Relaxed surfaces of Ba8ZrNb19O36 (P4/mmm)

Miller indices refer to the conventional cell with roughly a = 4.2 Å, c = 49.8 Å. A slab's termination, or an adsorbate's site, needn't be the most stable one. Unless it was free, the lattice is the bulk crystal's, which may come from another functional.

A (001) slab with H added as an adsorbate (16 Ba, 1 H, 38 Nb, 72 O and 2 Zr atoms), relaxed in RPBE with the first 118 atoms held:
129
Lattice="4.2301 4.2301 0 -4.2301 4.2301 0 0 0 63.688" pbc="T T F"
O 0 2.115 6.679
O -2.115 4.23 6.679
O 2.115 4.23 6.679
O 0 6.345 6.679
Nb -2.115 2.115 6.777
Nb 2.115 2.115 6.777
Nb 0 2.115 8.745
Nb -2.115 4.23 8.745
Nb 2.115 4.23 8.745
Nb 0 6.345 8.745
O 0 0 8.805
O 0 4.23 8.805
Nb -2.115 2.115 10.798
Nb 2.115 2.115 10.798
O 0 2.115 10.908
O -2.115 4.23 10.908
O 2.115 4.23 10.908
O 0 6.345 10.908
Ba 0 0 12.902
Ba 0 4.23 12.902
O -2.115 2.115 12.996
O 2.115 2.115 12.996
Nb -2.115 2.115 14.988
O 0 2.115 14.988
Nb 2.115 2.115 14.988
O -2.115 4.23 14.988
O 2.115 4.23 14.988
O 0 6.345 14.988
O -2.115 2.115 16.98
O 2.115 2.115 16.98
Ba 0 0 17.073
Ba 0 4.23 17.073
O 0 2.115 19.067
O -2.115 4.23 19.067
O 2.115 4.23 19.067
O 0 6.345 19.067
Nb -2.115 2.115 19.178
Nb 2.115 2.115 19.178
O 0 0 21.196
Nb 0 2.115 21.196
Nb -2.115 4.23 21.196
O 0 4.23 21.196
Nb 2.115 4.23 21.196
Nb 0 6.345 21.196
Nb -2.115 2.115 23.215
Nb 2.115 2.115 23.215
O 0 2.115 23.325
O -2.115 4.23 23.325
O 2.115 4.23 23.325
O 0 6.345 23.325
Ba 0 0 25.322
Ba 0 4.23 25.322
O -2.115 2.115 25.413
O 2.115 2.115 25.413
Nb -2.115 2.115 27.406
O 0 2.115 27.404
Nb 2.115 2.115 27.406
O -2.115 4.23 27.404
O 2.115 4.23 27.404
O 0 6.345 27.404
O -2.115 2.115 29.396
O 2.115 2.115 29.396
Ba 0 0 29.499
Ba 0 4.23 29.499
O 0 2.115 31.484
O -2.115 4.23 31.484
O 2.115 4.23 31.484
O 0 6.345 31.484
Nb -2.115 2.115 31.597
Nb 2.115 2.115 31.597
O 0 0 33.607
Nb 0 2.115 33.621
Nb -2.115 4.23 33.621
O 0 4.23 33.607
Nb 2.115 4.23 33.621
Nb 0 6.345 33.621
Nb -2.115 2.115 35.663
O 0 2.115 35.742
Nb 2.115 2.115 35.663
O -2.115 4.23 35.742
O 2.115 4.23 35.742
O 0 6.345 35.742
Ba 0 0 37.818
O -2.115 2.115 37.799
O 2.115 2.115 37.799
Ba 0 4.23 37.818
Zr -2.115 2.115 39.93
O 0 2.115 39.93
Zr 2.115 2.115 39.93
O -2.115 4.23 39.93
O 2.115 4.23 39.93
O 0 6.345 39.93
Ba 0 0 42.042
Ba 0 4.23 42.042
O -2.115 2.115 42.061
O 2.115 2.115 42.061
O 0 2.115 44.118
O -2.115 4.23 44.118
O 2.115 4.23 44.118
O 0 6.345 44.118
Nb -2.115 2.115 44.198
Nb 2.115 2.115 44.198
Nb 0 2.115 46.239
Nb -2.115 4.23 46.239
Nb 2.115 4.23 46.239
Nb 0 6.345 46.239
O 0 0 46.253
O 0 4.23 46.253
Nb -2.115 2.115 48.263
Nb 2.115 2.115 48.263
O 0 2.115 48.376
O -2.115 4.23 48.376
O 2.115 4.23 48.376
O 0 6.345 48.376
Ba 0 0 50.361
Ba 0 4.23 50.361
O -2.115 2.115 50.464
O 2.115 2.115 50.464
O -0.002 6.281 52.364
O -2.119 4.248 52.461
O 2.131 4.248 52.456
Nb -2.061 6.227 52.492
Nb 2.085 6.226 52.493
O -0.004 2.055 52.563
O -1.987 6.472 54.382
O 1.978 6.463 54.382
Ba 0.006 8.338 54.586
Ba 0.006 3.745 54.768
H 0 1.757 56.344

A (001) slab with H added as an adsorbate (16 Ba, 1 H, 38 Nb, 72 O and 2 Zr atoms), relaxed in RPBE with the first 116 atoms held:
129
Lattice="4.2301 4.2301 0 -4.2301 4.2301 0 0 0 63.688" pbc="T T F"
O -2.115 2.115 6.743
O 2.115 2.115 6.743
Ba 0 0 6.826
Ba 0 4.23 6.826
Nb -2.115 2.115 8.708
O 0 2.115 8.692
Nb 2.115 2.115 8.708
O -2.115 4.23 8.692
O 2.115 4.23 8.692
O 0 6.345 8.692
O -2.115 2.115 10.724
O 2.115 2.115 10.724
Ba 0 0 10.827
Ba 0 4.23 10.827
O 0 2.115 12.812
O -2.115 4.23 12.812
O 2.115 4.23 12.812
O 0 6.345 12.812
Nb -2.115 2.115 12.925
Nb 2.115 2.115 12.925
O 0 0 14.935
Nb 0 2.115 14.949
Nb -2.115 4.23 14.949
O 0 4.23 14.935
Nb 2.115 4.23 14.949
Nb 0 6.345 14.949
Nb -2.115 2.115 16.99
Nb 2.115 2.115 16.99
O 0 2.115 17.07
O -2.115 4.23 17.07
O 2.115 4.23 17.07
O 0 6.345 17.07
Ba 0 0 19.146
O -2.115 2.115 19.127
O 2.115 2.115 19.127
Ba 0 4.23 19.146
Zr -2.115 2.115 21.258
O 0 2.115 21.258
Zr 2.115 2.115 21.258
O -2.115 4.23 21.258
O 2.115 4.23 21.258
O 0 6.345 21.258
Ba 0 0 23.37
O -2.115 2.115 23.389
O 2.115 2.115 23.389
Ba 0 4.23 23.37
O 0 2.115 25.446
O -2.115 4.23 25.446
O 2.115 4.23 25.446
O 0 6.345 25.446
Nb -2.115 2.115 25.525
Nb 2.115 2.115 25.525
O 0 0 27.581
Nb 0 2.115 27.567
Nb -2.115 4.23 27.567
O 0 4.23 27.581
Nb 2.115 4.23 27.567
Nb 0 6.345 27.567
Nb -2.115 2.115 29.591
Nb 2.115 2.115 29.591
O 0 2.115 29.704
O -2.115 4.23 29.704
O 2.115 4.23 29.704
O 0 6.345 29.704
Ba 0 0 31.689
Ba 0 4.23 31.689
O -2.115 2.115 31.792
O 2.115 2.115 31.792
Nb -2.115 2.115 33.782
O 0 2.115 33.784
Nb 2.115 2.115 33.782
O -2.115 4.23 33.784
O 2.115 4.23 33.784
O 0 6.345 33.784
O -2.115 2.115 35.775
O 2.115 2.115 35.775
Ba 0 0 35.866
Ba 0 4.23 35.866
O 0 2.115 37.863
O -2.115 4.23 37.863
O 2.115 4.23 37.863
O 0 6.345 37.863
Nb -2.115 2.115 37.973
Nb 2.115 2.115 37.973
O 0 0 39.992
Nb 0 2.115 39.992
Nb -2.115 4.23 39.992
O 0 4.23 39.992
Nb 2.115 4.23 39.992
Nb 0 6.345 39.992
Nb -2.115 2.115 42.01
Nb 2.115 2.115 42.01
O 0 2.115 42.121
O -2.115 4.23 42.121
O 2.115 4.23 42.121
O 0 6.345 42.121
Ba 0 0 44.115
Ba 0 4.23 44.115
O -2.115 2.115 44.208
O 2.115 2.115 44.208
Nb -2.115 2.115 46.2
O 0 2.115 46.2
Nb 2.115 2.115 46.2
O -2.115 4.23 46.2
O 2.115 4.23 46.2
O 0 6.345 46.2
O -2.115 2.115 48.192
O 2.115 2.115 48.192
Ba 0 0 48.286
Ba 0 4.23 48.286
O 0 2.115 50.28
O -2.115 4.23 50.28
O 2.115 4.23 50.28
O 0 6.345 50.28
Nb -2.115 2.115 50.39
Nb 2.115 2.115 50.39
O 0 0 52.369
Nb -0.014 2.115 52.441
Nb -2.115 4.216 52.441
O 0 4.23 52.369
Nb 2.115 4.244 52.441
Nb 0.014 6.345 52.441
Nb -2.115 2.115 54.448
O -0.008 2.115 54.497
Nb 2.116 2.115 54.529
O -2.115 4.222 54.497
O 2.115 4.238 54.497
O 0.008 6.345 54.497
H 2.115 2.115 56.327

A (001) slab with OH added as an adsorbate (16 Ba, 1 H, 38 Nb, 73 O and 2 Zr atoms), relaxed in RPBE with the first 118 atoms held:
130
Lattice="4.2301 4.2301 0 -4.2301 4.2301 0 0 0 63.688" pbc="T T F"
O 0 2.115 6.679
O -2.115 4.23 6.679
O 2.115 4.23 6.679
O 0 6.345 6.679
Nb -2.115 2.115 6.777
Nb 2.115 2.115 6.777
Nb 0 2.115 8.745
Nb -2.115 4.23 8.745
Nb 2.115 4.23 8.745
Nb 0 6.345 8.745
O 0 0 8.805
O 0 4.23 8.805
Nb -2.115 2.115 10.798
Nb 2.115 2.115 10.798
O 0 2.115 10.908
O -2.115 4.23 10.908
O 2.115 4.23 10.908
O 0 6.345 10.908
Ba 0 0 12.902
Ba 0 4.23 12.902
O -2.115 2.115 12.996
O 2.115 2.115 12.996
Nb -2.115 2.115 14.988
O 0 2.115 14.988
Nb 2.115 2.115 14.988
O -2.115 4.23 14.988
O 2.115 4.23 14.988
O 0 6.345 14.988
O -2.115 2.115 16.98
O 2.115 2.115 16.98
Ba 0 0 17.073
Ba 0 4.23 17.073
O 0 2.115 19.067
O -2.115 4.23 19.067
O 2.115 4.23 19.067
O 0 6.345 19.067
Nb -2.115 2.115 19.178
Nb 2.115 2.115 19.178
O 0 0 21.196
Nb 0 2.115 21.196
Nb -2.115 4.23 21.196
O 0 4.23 21.196
Nb 2.115 4.23 21.196
Nb 0 6.345 21.196
Nb -2.115 2.115 23.215
Nb 2.115 2.115 23.215
O 0 2.115 23.325
O -2.115 4.23 23.325
O 2.115 4.23 23.325
O 0 6.345 23.325
Ba 0 0 25.322
Ba 0 4.23 25.322
O -2.115 2.115 25.413
O 2.115 2.115 25.413
Nb -2.115 2.115 27.406
O 0 2.115 27.404
Nb 2.115 2.115 27.406
O -2.115 4.23 27.404
O 2.115 4.23 27.404
O 0 6.345 27.404
O -2.115 2.115 29.396
O 2.115 2.115 29.396
Ba 0 0 29.499
Ba 0 4.23 29.499
O 0 2.115 31.484
O -2.115 4.23 31.484
O 2.115 4.23 31.484
O 0 6.345 31.484
Nb -2.115 2.115 31.597
Nb 2.115 2.115 31.597
O 0 0 33.607
Nb 0 2.115 33.621
Nb -2.115 4.23 33.621
O 0 4.23 33.607
Nb 2.115 4.23 33.621
Nb 0 6.345 33.621
Nb -2.115 2.115 35.663
O 0 2.115 35.742
Nb 2.115 2.115 35.663
O -2.115 4.23 35.742
O 2.115 4.23 35.742
O 0 6.345 35.742
Ba 0 0 37.818
O -2.115 2.115 37.799
O 2.115 2.115 37.799
Ba 0 4.23 37.818
Zr -2.115 2.115 39.93
O 0 2.115 39.93
Zr 2.115 2.115 39.93
O -2.115 4.23 39.93
O 2.115 4.23 39.93
O 0 6.345 39.93
Ba 0 0 42.042
Ba 0 4.23 42.042
O -2.115 2.115 42.061
O 2.115 2.115 42.061
O 0 2.115 44.118
O -2.115 4.23 44.118
O 2.115 4.23 44.118
O 0 6.345 44.118
Nb -2.115 2.115 44.198
Nb 2.115 2.115 44.198
Nb 0 2.115 46.239
Nb -2.115 4.23 46.239
Nb 2.115 4.23 46.239
Nb 0 6.345 46.239
O 0 0 46.253
O 0 4.23 46.253
Nb -2.115 2.115 48.263
Nb 2.115 2.115 48.263
O 0 2.115 48.376
O -2.115 4.23 48.376
O 2.115 4.23 48.376
O 0 6.345 48.376
Ba 0 0 50.361
Ba 0 4.23 50.361
O -2.115 2.115 50.464
O 2.115 2.115 50.464
O 0.001 2.168 52.345
Nb -2.071 2.22 52.496
Nb 2.056 2.221 52.5
O -2.119 4.215 52.469
O 2.11 4.213 52.464
O 0.003 6.405 52.584
O -1.935 2.003 54.378
O 1.938 2.011 54.388
Ba 0.004 0.067 54.595
Ba 0.004 4.665 54.733
O 0.068 6.642 56.433
H -0.456 6.662 57.247

A (001) slab with OH added as an adsorbate (16 Ba, 1 H, 38 Nb, 73 O and 2 Zr atoms), relaxed in RPBE with the first 118 atoms held:
130
Lattice="4.2301 4.2301 0 -4.2301 4.2301 0 0 0 63.688" pbc="T T F"
O 0 2.115 6.679
O -2.115 4.23 6.679
O 2.115 4.23 6.679
O 0 6.345 6.679
Nb -2.115 2.115 6.777
Nb 2.115 2.115 6.777
Nb 0 2.115 8.745
Nb -2.115 4.23 8.745
Nb 2.115 4.23 8.745
Nb 0 6.345 8.745
O 0 0 8.805
O 0 4.23 8.805
Nb -2.115 2.115 10.798
Nb 2.115 2.115 10.798
O 0 2.115 10.908
O -2.115 4.23 10.908
O 2.115 4.23 10.908
O 0 6.345 10.908
Ba 0 0 12.902
Ba 0 4.23 12.902
O -2.115 2.115 12.996
O 2.115 2.115 12.996
Nb -2.115 2.115 14.988
O 0 2.115 14.988
Nb 2.115 2.115 14.988
O -2.115 4.23 14.988
O 2.115 4.23 14.988
O 0 6.345 14.988
O -2.115 2.115 16.98
O 2.115 2.115 16.98
Ba 0 0 17.073
Ba 0 4.23 17.073
O 0 2.115 19.067
O -2.115 4.23 19.067
O 2.115 4.23 19.067
O 0 6.345 19.067
Nb -2.115 2.115 19.178
Nb 2.115 2.115 19.178
O 0 0 21.196
Nb 0 2.115 21.196
Nb -2.115 4.23 21.196
O 0 4.23 21.196
Nb 2.115 4.23 21.196
Nb 0 6.345 21.196
Nb -2.115 2.115 23.215
Nb 2.115 2.115 23.215
O 0 2.115 23.325
O -2.115 4.23 23.325
O 2.115 4.23 23.325
O 0 6.345 23.325
Ba 0 0 25.322
Ba 0 4.23 25.322
O -2.115 2.115 25.413
O 2.115 2.115 25.413
Nb -2.115 2.115 27.406
O 0 2.115 27.404
Nb 2.115 2.115 27.406
O -2.115 4.23 27.404
O 2.115 4.23 27.404
O 0 6.345 27.404
O -2.115 2.115 29.396
O 2.115 2.115 29.396
Ba 0 0 29.499
Ba 0 4.23 29.499
O 0 2.115 31.484
O -2.115 4.23 31.484
O 2.115 4.23 31.484
O 0 6.345 31.484
Nb -2.115 2.115 31.597
Nb 2.115 2.115 31.597
O 0 0 33.607
Nb 0 2.115 33.621
Nb -2.115 4.23 33.621
O 0 4.23 33.607
Nb 2.115 4.23 33.621
Nb 0 6.345 33.621
Nb -2.115 2.115 35.663
O 0 2.115 35.742
Nb 2.115 2.115 35.663
O -2.115 4.23 35.742
O 2.115 4.23 35.742
O 0 6.345 35.742
Ba 0 0 37.818
O -2.115 2.115 37.799
O 2.115 2.115 37.799
Ba 0 4.23 37.818
Zr -2.115 2.115 39.93
O 0 2.115 39.93
Zr 2.115 2.115 39.93
O -2.115 4.23 39.93
O 2.115 4.23 39.93
O 0 6.345 39.93
Ba 0 0 42.042
Ba 0 4.23 42.042
O -2.115 2.115 42.061
O 2.115 2.115 42.061
O 0 2.115 44.118
O -2.115 4.23 44.118
O 2.115 4.23 44.118
O 0 6.345 44.118
Nb -2.115 2.115 44.198
Nb 2.115 2.115 44.198
Nb 0 2.115 46.239
Nb -2.115 4.23 46.239
Nb 2.115 4.23 46.239
Nb 0 6.345 46.239
O 0 0 46.253
O 0 4.23 46.253
Nb -2.115 2.115 48.263
Nb 2.115 2.115 48.263
O 0 2.115 48.376
O -2.115 4.23 48.376
O 2.115 4.23 48.376
O 0 6.345 48.376
Ba 0 0 50.361
Ba 0 4.23 50.361
O -2.115 2.115 50.464
O 2.115 2.115 50.464
O 2.045 4.243 52.433
O 0.012 6.275 52.433
Nb 2.048 2.048 52.502
O 0.013 2.089 52.498
O -2.141 4.243 52.498
Nb 2.015 6.245 52.494
O -2.085 2.145 54.4
O 2.226 2.226 54.375
Ba -0.185 4.045 54.566
Ba 4.168 4.168 54.739
O 0.654 0.654 56.839
H 0.788 0.788 57.787

A (001) slab (16 Ba, 38 Nb, 72 O and 2 Zr atoms), relaxed in RPBE with the first 118 atoms held:
128
Lattice="4.2301 4.2301 0 -4.2301 4.2301 0 0 0 63.688" pbc="T T F"
O 0 2.115 6.679
O -2.115 4.23 6.679
O 2.115 4.23 6.679
O 0 6.345 6.679
Nb -2.115 2.115 6.777
Nb 2.115 2.115 6.777
Nb 0 2.115 8.745
Nb -2.115 4.23 8.745
Nb 2.115 4.23 8.745
Nb 0 6.345 8.745
O 0 0 8.805
O 0 4.23 8.805
Nb -2.115 2.115 10.798
Nb 2.115 2.115 10.798
O 0 2.115 10.908
O -2.115 4.23 10.908
O 2.115 4.23 10.908
O 0 6.345 10.908
Ba 0 0 12.902
Ba 0 4.23 12.902
O -2.115 2.115 12.996
O 2.115 2.115 12.996
Nb -2.115 2.115 14.988
O 0 2.115 14.988
Nb 2.115 2.115 14.988
O -2.115 4.23 14.988
O 2.115 4.23 14.988
O 0 6.345 14.988
O -2.115 2.115 16.98
O 2.115 2.115 16.98
Ba 0 0 17.073
Ba 0 4.23 17.073
O 0 2.115 19.067
O -2.115 4.23 19.067
O 2.115 4.23 19.067
O 0 6.345 19.067
Nb -2.115 2.115 19.178
Nb 2.115 2.115 19.178
O 0 0 21.196
Nb 0 2.115 21.196
Nb -2.115 4.23 21.196
O 0 4.23 21.196
Nb 2.115 4.23 21.196
Nb 0 6.345 21.196
Nb -2.115 2.115 23.215
Nb 2.115 2.115 23.215
O 0 2.115 23.325
O -2.115 4.23 23.325
O 2.115 4.23 23.325
O 0 6.345 23.325
Ba 0 0 25.322
Ba 0 4.23 25.322
O -2.115 2.115 25.413
O 2.115 2.115 25.413
Nb -2.115 2.115 27.406
O 0 2.115 27.404
Nb 2.115 2.115 27.406
O -2.115 4.23 27.404
O 2.115 4.23 27.404
O 0 6.345 27.404
O -2.115 2.115 29.396
O 2.115 2.115 29.396
Ba 0 0 29.499
Ba 0 4.23 29.499
O 0 2.115 31.484
O -2.115 4.23 31.484
O 2.115 4.23 31.484
O 0 6.345 31.484
Nb -2.115 2.115 31.597
Nb 2.115 2.115 31.597
O 0 0 33.607
Nb 0 2.115 33.621
Nb -2.115 4.23 33.621
O 0 4.23 33.607
Nb 2.115 4.23 33.621
Nb 0 6.345 33.621
Nb -2.115 2.115 35.663
O 0 2.115 35.742
Nb 2.115 2.115 35.663
O -2.115 4.23 35.742
O 2.115 4.23 35.742
O 0 6.345 35.742
Ba 0 0 37.818
O -2.115 2.115 37.799
O 2.115 2.115 37.799
Ba 0 4.23 37.818
Zr -2.115 2.115 39.93
O 0 2.115 39.93
Zr 2.115 2.115 39.93
O -2.115 4.23 39.93
O 2.115 4.23 39.93
O 0 6.345 39.93
Ba 0 0 42.042
Ba 0 4.23 42.042
O -2.115 2.115 42.061
O 2.115 2.115 42.061
O 0 2.115 44.118
O -2.115 4.23 44.118
O 2.115 4.23 44.118
O 0 6.345 44.118
Nb -2.115 2.115 44.198
Nb 2.115 2.115 44.198
Nb 0 2.115 46.239
Nb -2.115 4.23 46.239
Nb 2.115 4.23 46.239
Nb 0 6.345 46.239
O 0 0 46.253
O 0 4.23 46.253
Nb -2.115 2.115 48.263
Nb 2.115 2.115 48.263
O 0 2.115 48.376
O -2.115 4.23 48.376
O 2.115 4.23 48.376
O 0 6.345 48.376
Ba 0 0 50.361
Ba 0 4.23 50.361
O -2.115 2.115 50.464
O 2.115 2.115 50.464
Nb -2.114 2.135 52.481
O 0 2.133 52.491
Nb 2.115 2.135 52.481
O -2.114 4.235 52.496
O 2.114 4.235 52.496
O 0 6.366 52.503
Ba 0 0.049 54.377
Ba 0 4.271 54.376
O -2.124 6.326 54.448
O 2.126 6.326 54.448

A (001) slab with CO added as an adsorbate (16 Ba, 1 C, 38 Nb, 73 O and 2 Zr atoms), relaxed in r2SCAN with the first 116 atoms held:
130
Lattice="4.1826 4.1826 0 -4.1826 4.1826 0 0 0 63.0146" pbc="T T F"
O -2.091 2.091 6.74
O 2.091 2.091 6.74
Ba 0 0 6.814
Ba 0 4.183 6.814
Nb -2.091 2.091 8.687
O 0 2.091 8.67
Nb 2.091 2.091 8.687
O -2.091 4.183 8.67
O 2.091 4.183 8.67
O 0 6.274 8.67
O -2.091 2.091 10.672
O 2.091 2.091 10.672
Ba 0 0 10.77
Ba 0 4.183 10.77
O 0 2.091 12.708
O -2.091 4.183 12.708
O 2.091 4.183 12.708
O 0 6.274 12.708
Nb -2.091 2.091 12.834
Nb 2.091 2.091 12.834
O 0 0 14.817
Nb 0 2.091 14.831
Nb -2.091 4.183 14.831
O 0 4.183 14.817
Nb 2.091 4.183 14.831
Nb 0 6.274 14.831
Nb -2.091 2.091 16.848
Nb 2.091 2.091 16.848
O 0 2.091 16.938
O -2.091 4.183 16.938
O 2.091 4.183 16.938
O 0 6.274 16.938
O -2.091 2.091 18.948
O 2.091 2.091 18.948
Ba 0 0 18.967
Ba 0 4.183 18.967
Zr -2.091 2.091 21.05
O 0 2.091 21.05
Zr 2.091 2.091 21.05
O -2.091 4.183 21.05
O 2.091 4.183 21.05
O 0 6.274 21.05
Ba 0 0 23.133
Ba 0 4.183 23.133
O -2.091 2.091 23.152
O 2.091 2.091 23.152
O 0 2.091 25.162
O -2.091 4.183 25.162
O 2.091 4.183 25.162
O 0 6.274 25.162
Nb -2.091 2.091 25.252
Nb 2.091 2.091 25.252
O 0 0 27.283
Nb 0 2.091 27.269
Nb -2.091 4.183 27.269
O 0 4.183 27.283
Nb 2.091 4.183 27.269
Nb 0 6.274 27.269
Nb -2.091 2.091 29.266
Nb 2.091 2.091 29.266
O 0 2.091 29.392
O -2.091 4.183 29.392
O 2.091 4.183 29.392
O 0 6.274 29.392
Ba 0 0 31.33
Ba 0 4.183 31.33
O -2.091 2.091 31.429
O 2.091 2.091 31.429
Nb -2.091 2.091 33.393
O 0 2.091 33.396
Nb 2.091 2.091 33.393
O -2.091 4.183 33.396
O 2.091 4.183 33.396
O 0 6.274 33.396
O -2.091 2.091 35.362
O 2.091 2.091 35.362
Ba 0 0 35.45
Ba 0 4.183 35.45
O 0 2.091 37.399
O -2.091 4.183 37.399
O 2.091 4.183 37.399
O 0 6.274 37.399
Nb -2.091 2.091 37.518
Nb 2.091 2.091 37.518
O 0 0 39.514
Nb 0 2.091 39.513
Nb -2.091 4.183 39.513
O 0 4.183 39.514
Nb 2.091 4.183 39.513
Nb 0 6.274 39.513
Nb -2.091 2.091 41.509
Nb 2.091 2.091 41.509
O 0 2.091 41.628
O -2.091 4.183 41.628
O 2.091 4.183 41.628
O 0 6.274 41.628
Ba 0 0 43.574
Ba 0 4.183 43.574
O -2.091 2.091 43.664
O 2.091 2.091 43.664
Nb -2.091 2.091 45.632
O 0 2.091 45.632
Nb 2.091 2.091 45.632
O -2.091 4.183 45.632
O 2.091 4.183 45.632
O 0 6.274 45.632
O -2.091 2.091 47.599
O 2.091 2.091 47.599
Ba 0 0 47.689
Ba 0 4.183 47.689
O 0 2.091 49.636
O -2.091 4.183 49.636
O 2.091 4.183 49.636
O 0 6.274 49.636
Nb -2.091 2.091 49.755
Nb 2.091 2.091 49.755
O 0 0 51.721
O 0 4.183 51.721
Nb 0.007 2.091 51.782
Nb -2.091 4.189 51.782
Nb 2.091 4.176 51.782
Nb -0.007 6.274 51.781
Nb -2.091 2.092 53.822
O 0.028 2.091 53.819
Nb 2.092 2.092 53.754
O -2.091 4.211 53.819
O 2.091 4.155 53.819
O -0.028 6.274 53.819
C -2.089 2.091 55.991
O -2.085 2.092 57.132

A (001) slab with CO added as an adsorbate (16 Ba, 1 C, 38 Nb, 73 O and 2 Zr atoms), relaxed in r2SCAN with the first 118 atoms held:
130
Lattice="4.1826 4.1826 0 -4.1826 4.1826 0 0 0 63.0146" pbc="T T F"
O 0 2.091 6.683
O -2.091 4.183 6.683
O 2.091 4.183 6.683
O 0 6.274 6.683
Nb -2.091 2.091 6.78
Nb 2.091 2.091 6.78
Nb 0 2.091 8.733
Nb -2.091 4.183 8.733
Nb 2.091 4.183 8.733
Nb 0 6.274 8.733
O 0 0 8.797
O 0 4.183 8.797
Nb -2.091 2.091 10.759
Nb 2.091 2.091 10.759
O 0 2.091 10.879
O -2.091 4.183 10.879
O 2.091 4.183 10.879
O 0 6.274 10.879
Ba 0 0 12.825
Ba 0 4.183 12.825
O -2.091 2.091 12.915
O 2.091 2.091 12.915
Nb -2.091 2.091 14.883
O 0 2.091 14.883
Nb 2.091 2.091 14.883
O -2.091 4.183 14.883
O 2.091 4.183 14.883
O 0 6.274 14.883
Ba 0 0 16.94
O -2.091 2.091 16.85
O 2.091 2.091 16.85
Ba 0 4.183 16.94
O 0 2.091 18.887
O -2.091 4.183 18.887
O 2.091 4.183 18.887
O 0 6.274 18.887
Nb -2.091 2.091 19.006
Nb 2.091 2.091 19.006
O 0 0 21.001
Nb 0 2.091 21.001
Nb -2.091 4.183 21.001
O 0 4.183 21.001
Nb 2.091 4.183 21.001
Nb 0 6.274 21.001
Nb -2.091 2.091 22.997
Nb 2.091 2.091 22.997
O 0 2.091 23.115
O -2.091 4.183 23.115
O 2.091 4.183 23.115
O 0 6.274 23.115
Ba 0 0 25.064
Ba 0 4.183 25.064
O -2.091 2.091 25.152
O 2.091 2.091 25.152
Nb -2.091 2.091 27.122
O 0 2.091 27.118
Nb 2.091 2.091 27.122
O -2.091 4.183 27.118
O 2.091 4.183 27.118
O 0 6.274 27.118
O -2.091 2.091 29.086
O 2.091 2.091 29.086
Ba 0 0 29.184
Ba 0 4.183 29.184
O 0 2.091 31.123
O -2.091 4.183 31.123
O 2.091 4.183 31.123
O 0 6.274 31.123
Nb -2.091 2.091 31.248
Nb 2.091 2.091 31.248
O 0 0 33.232
Nb 0 2.091 33.245
Nb -2.091 4.183 33.245
O 0 4.183 33.232
Nb 2.091 4.183 33.245
Nb 0 6.274 33.245
Nb -2.091 2.091 35.262
Nb 2.091 2.091 35.262
O 0 2.091 35.353
O -2.091 4.183 35.353
O 2.091 4.183 35.353
O 0 6.274 35.353
Ba 0 0 37.382
O -2.091 2.091 37.363
O 2.091 2.091 37.363
Ba 0 4.183 37.382
Zr -2.091 2.091 39.465
O 0 2.091 39.465
Zr 2.091 2.091 39.465
O -2.091 4.183 39.465
O 2.091 4.183 39.465
O 0 6.274 39.465
Ba 0 0 41.547
Ba 0 4.183 41.547
O -2.091 2.091 41.566
O 2.091 2.091 41.566
O 0 2.091 43.576
O -2.091 4.183 43.576
O 2.091 4.183 43.576
O 0 6.274 43.576
Nb -2.091 2.091 43.667
Nb 2.091 2.091 43.667
O 0 0 45.697
Nb 0 2.091 45.684
Nb -2.091 4.183 45.684
O 0 4.183 45.697
Nb 2.091 4.183 45.684
Nb 0 6.274 45.684
Nb -2.091 2.091 47.681
Nb 2.091 2.091 47.681
O 0 2.091 47.806
O -2.091 4.183 47.806
O 2.091 4.183 47.806
O 0 6.274 47.806
Ba 0 0 49.745
Ba 0 4.183 49.745
O -2.091 2.091 49.843
O 2.091 2.091 49.843
Nb -2.072 2.091 51.834
O 0 2.091 51.78
Nb 2.076 2.091 51.834
O -2.09 4.183 51.844
O 2.093 4.182 51.844
O 0.001 6.274 51.886
O -1.984 2.091 53.759
O 1.982 2.091 53.759
Ba 0.002 4.199 53.759
Ba 0.002 8.349 53.759
C 0.106 6.274 56.295
O 0.257 6.274 57.433

A (001) slab (8 Ba, 19 Nb, 36 O and 1 Zr atoms), relaxed in r2SCAN with the first 50 atoms held:
64
Lattice="4.1826 0 0 0 4.1826 0 0 0 63.0146" pbc="T T F"
O 2.091 0 12.129
O 0 2.091 12.129
Ba 0 0 14.075
O 2.091 2.091 14.165
O 2.091 0 16.133
O 0 2.091 16.133
Nb 2.091 2.091 16.133
O 2.091 2.091 18.1
Ba 0 0 18.19
O 2.091 0 20.137
O 0 2.091 20.137
Nb 2.091 2.091 20.256
O 0 0 22.251
Nb 2.091 0 22.251
Nb 0 2.091 22.251
Nb 2.091 2.091 24.247
O 2.091 0 24.365
O 0 2.091 24.365
Ba 0 0 26.314
O 2.091 2.091 26.402
O 2.091 0 28.368
O 0 2.091 28.368
Nb 2.091 2.091 28.372
O 2.091 2.091 30.336
Ba 0 0 30.434
O 2.091 0 32.373
O 0 2.091 32.373
Nb 2.091 2.091 32.498
O 0 0 34.482
Nb 2.091 0 34.495
Nb 0 2.091 34.495
Nb 2.091 2.091 36.512
O 2.091 0 36.603
O 0 2.091 36.603
Ba 0 0 38.632
O 2.091 2.091 38.613
O 2.091 0 40.715
O 0 2.091 40.715
Zr 2.091 2.091 40.715
Ba 0 0 42.797
O 2.091 2.091 42.816
O 2.091 0 44.826
O 0 2.091 44.826
Nb 2.091 2.091 44.917
O 0 0 46.947
Nb 2.091 0 46.934
Nb 0 2.091 46.934
Nb 2.091 2.091 48.931
O 2.091 0 49.056
O 0 2.091 49.056
O 2.091 0 7.935
O 0 2.091 7.935
Nb 2.091 2.091 8.032
Nb 2.091 0 9.985
Nb 0 2.091 9.985
O 0 0 10.05
Nb 2.091 2.091 12.018
Ba 0 0 50.947
O 2.091 2.091 51.103
O 2.091 0 53.097
O 0 2.091 53.097
Nb 2.091 2.091 53.081
Ba 0 0 54.94
O 2.091 2.091 55.029
